Relaxed point defects in AgInSi2O6 (C2/c)

Each is one defect in a periodic cell, named by the atoms that it adds and removes. Nearby atoms may have rearranged, and its site needn't be the most stable one. Unless it was free, the lattice is the bulk crystal's, which may come from another functional.

N in place of one O atom (Ag8In8NO47Si16, charge -1), loosely relaxed in r2SCAN:
80
Lattice="-9.9888 0 0.0063 -1.5643 9.2831 5.1543 1.5643 9.2831 -5.1543" pbc="T T T"
N -4.815 9.298 -5.116
O -7.412 9.958 -4.405
Si -5.809 10.014 -3.966
Ag -3.864 7.542 -3.938
In -8.792 8.301 -3.871
Si -1.692 10.138 -3.819
O -0.367 6.909 -3.553
O -5.364 11.53 -3.58
O -0.132 9.994 -3.332
O -7.671 4.803 -2.619
O -2.612 9.488 -2.613
O -0.779 4.545 -2.5
O -5.74 9.195 -2.505
O -0.767 13.857 -2.488
O -3.25 3.951 -1.784
O -8.225 8.598 -1.811
O -3.25 13.27 -1.797
O -3.049 7.071 -1.659
O -8.037 11.658 -1.548
Si -1.692 3.844 -1.31
In -4.578 5.673 -1.296
Ag -9.584 6.487 -1.291
Si -6.659 8.517 -1.34
Si -2.517 8.532 -1.276
In -9.589 10.292 -1.276
Ag -4.629 11.13 -1.3
Si -1.693 13.164 -1.313
In -4.633 14.932 -1.253
Ag -9.538 15.784 -1.306
Si -7.528 3.89 -1.247
Si -7.519 13.131 -1.223
O -6.333 16.124 -1.203
O -1.13 2.382 -0.997
O -6.143 7.044 -0.975
O -1.147 11.699 -0.975
O -5.969 4.006 -0.768
O -0.96 8.608 -0.773
O -5.968 13.213 -0.718
O -3.44 9.167 -0.065
O -8.451 4.507 -0.036
O -6.517 9.44 0.022
O -8.449 13.802 -0.034
O -1.549 4.738 0.078
O -1.568 14.049 0.079
O -4.027 5.344 0.766
O -9.008 9.963 0.759
O -4.049 14.62 0.8
O -8.861 6.856 0.959
O -3.831 11.537 0.976
O -8.819 16.188 0.981
O -3.728 2.353 1.051
Ag -10.283 2.773 1.276
In -5.376 3.635 1.293
Si -2.47 5.43 1.257
Ag -5.44 7.433 1.322
In -0.388 8.281 1.27
Si -7.445 10.017 1.252
Si -3.306 10.065 1.32
Ag -0.391 12.093 1.283
In -5.405 12.879 1.347
Si -8.299 14.723 1.335
Si -2.487 14.728 1.271
Si -8.306 5.411 1.352
O -1.953 6.909 1.566
O -6.923 11.465 1.695
O -6.745 5.293 1.817
O -1.746 9.978 1.798
O -6.744 14.601 1.821
O -9.233 4.705 2.522
O -7.32 8.969 2.511
O -4.22 9.383 2.505
O -9.813 8.61 3.295
O -9.607 11.707 3.526
O -4.653 7.062 3.621
Si -8.245 8.408 3.796
Si -4.082 8.53 3.913
In -11.121 10.275 3.861
Ag -6.691 10.973 4.103
O -2.511 8.59 4.372
O -4.934 9.256 5.108

N in place of one O atom (Ag8In8NO47Si16, charge +1), relaxed in r2SCAN:
80
Lattice="-9.9888 0 0.0063 -1.5643 9.2831 5.1543 1.5643 9.2831 -5.1543" pbc="T T T"
O -7.401 9.954 -4.411
Ag -3.933 7.662 -3.972
In -8.806 8.285 -3.875
Si -5.842 10.044 -3.915
Si -1.706 10.108 -3.859
O -0.36 6.891 -3.516
O -5.299 11.51 -3.513
O -0.155 9.992 -3.35
O -2.652 9.458 -2.664
O -7.685 4.788 -2.594
O -5.704 9.14 -2.529
O -0.766 13.799 -2.517
O -3.254 3.915 -1.778
O -3.094 7.077 -1.765
O -8.205 8.602 -1.829
O -3.233 13.225 -1.797
O -8.045 11.679 -1.631
Si -1.689 3.843 -1.306
In -4.573 5.654 -1.304
Ag -9.563 6.488 -1.297
Si -6.651 8.507 -1.33
Si -2.527 8.508 -1.308
In -9.582 10.285 -1.29
Ag -4.653 11.2 -1.311
Si -1.669 13.146 -1.303
Ag -9.577 15.782 -1.286
Si -7.528 3.87 -1.227
Si -7.537 13.141 -1.224
In -4.587 14.892 -1.247
O -1.119 2.39 -0.943
O -6.121 7.05 -0.932
O -1.129 11.684 -0.934
O -6.202 16.246 -0.936
O -0.969 8.584 -0.807
O -5.969 3.991 -0.743
O -5.976 13.216 -0.721
O -3.439 9.122 -0.084
N -6.326 0.097 0.047
O -8.452 4.456 0.003
O -6.505 9.467 0.004
O -8.462 13.752 -0.005
O -1.543 4.774 0.056
O -1.564 14.066 0.064
O -4.011 5.367 0.762
O -8.997 9.957 0.753
O -4.048 14.635 0.803
O -3.812 2.288 0.934
O -8.851 6.861 0.938
O -3.887 11.495 0.884
O -8.83 16.164 0.955
In -0.395 8.283 1.249
Si -7.433 10.029 1.236
Ag -10.325 2.78 1.285
In -5.345 3.69 1.295
Si -2.451 5.428 1.263
Ag -5.407 7.406 1.304
Si -3.317 10.045 1.283
Ag -10.374 12.066 1.313
In -5.407 12.894 1.348
Si -8.317 14.698 1.346
Si -2.481 14.715 1.274
Si -8.317 5.41 1.352
O -1.923 6.895 1.624
O -6.912 11.459 1.735
O -1.754 9.986 1.78
O -6.756 14.61 1.825
O -6.758 5.317 1.852
O -7.296 8.984 2.524
O -4.218 9.393 2.494
O -9.235 4.8 2.577
O -2.345 13.784 2.635
O -9.79 8.594 3.31
O -4.652 7.049 3.548
O -9.557 11.658 3.552
Si -8.231 8.448 3.774
Si -4.076 8.511 3.882
In -11.15 10.278 3.85
Ag -6.662 10.975 4.087
O -2.511 8.587 4.367
O -4.958 9.185 5.091

N in place of one O atom (Ag8In8NO47Si16, atomic moments summing to 0.8 μB), loosely relaxed in r2SCAN:
80
Lattice="-9.9888 0 0.0063 -1.5643 9.2831 5.1543 1.5643 9.2831 -5.1543" pbc="T T T"
N -4.793 9.35 -5.093
O -7.417 9.953 -4.406
Ag -3.91 7.591 -3.976
In -8.808 8.288 -3.872
Si -5.849 10.048 -3.918
Si -1.702 10.121 -3.849
O -5.353 11.542 -3.571
O -0.377 6.911 -3.549
O -0.148 9.996 -3.349
O -2.637 9.454 -2.662
O -7.677 4.77 -2.613
O -0.784 4.54 -2.501
O -5.73 9.169 -2.513
O -0.769 13.837 -2.496
O -3.258 3.942 -1.78
O -8.225 8.605 -1.82
O -3.242 13.241 -1.797
O -3.094 7.084 -1.715
O -8.031 11.665 -1.573
Si -1.697 3.849 -1.308
In -4.582 5.662 -1.291
Ag -9.576 6.485 -1.286
Si -6.667 8.502 -1.334
Si -2.527 8.526 -1.298
In -9.589 10.292 -1.287
Ag -4.648 11.147 -1.295
Si -1.683 13.152 -1.306
In -4.591 14.901 -1.259
Ag -9.572 15.772 -1.288
Si -7.527 3.874 -1.23
Si -7.522 13.137 -1.22
O -1.136 2.388 -0.982
O -6.155 7.029 -0.977
O -1.142 11.686 -0.97
O -6.23 16.217 -1
O -5.967 3.989 -0.75
O -0.969 8.595 -0.796
O -5.968 13.227 -0.717
O -3.437 9.168 -0.084
O -8.452 4.508 -0.026
O -6.52 9.432 0.023
O -8.454 13.79 -0.025
O -1.551 4.753 0.073
O -1.573 14.047 0.08
O -4.024 5.352 0.769
O -9.009 9.961 0.759
O -4.057 14.644 0.805
O -3.783 2.315 0.981
O -8.844 6.879 0.988
O -3.845 11.533 0.961
O -8.82 16.181 0.99
Si -7.446 10.031 1.241
Ag -10.315 2.794 1.285
In -5.363 3.665 1.303
Si -2.466 5.432 1.263
Ag -5.405 7.438 1.301
In -0.401 8.283 1.259
Si -3.307 10.064 1.303
Ag -10.382 12.086 1.308
In -5.401 12.89 1.346
Si -8.309 14.709 1.345
Si -2.489 14.728 1.273
Si -8.31 5.418 1.353
O -1.948 6.909 1.586
O -6.92 11.47 1.703
O -6.751 5.316 1.839
O -1.746 9.979 1.791
O -6.75 14.61 1.824
O -7.313 9.011 2.54
O -4.216 9.374 2.49
O -9.228 4.753 2.551
O -9.802 8.603 3.313
O -4.637 7.043 3.6
O -9.569 11.666 3.579
Si -8.244 8.441 3.785
Si -4.075 8.513 3.893
In -11.149 10.283 3.857
Ag -6.657 10.979 4.085
O -2.509 8.592 4.369
O -4.955 9.226 5.082
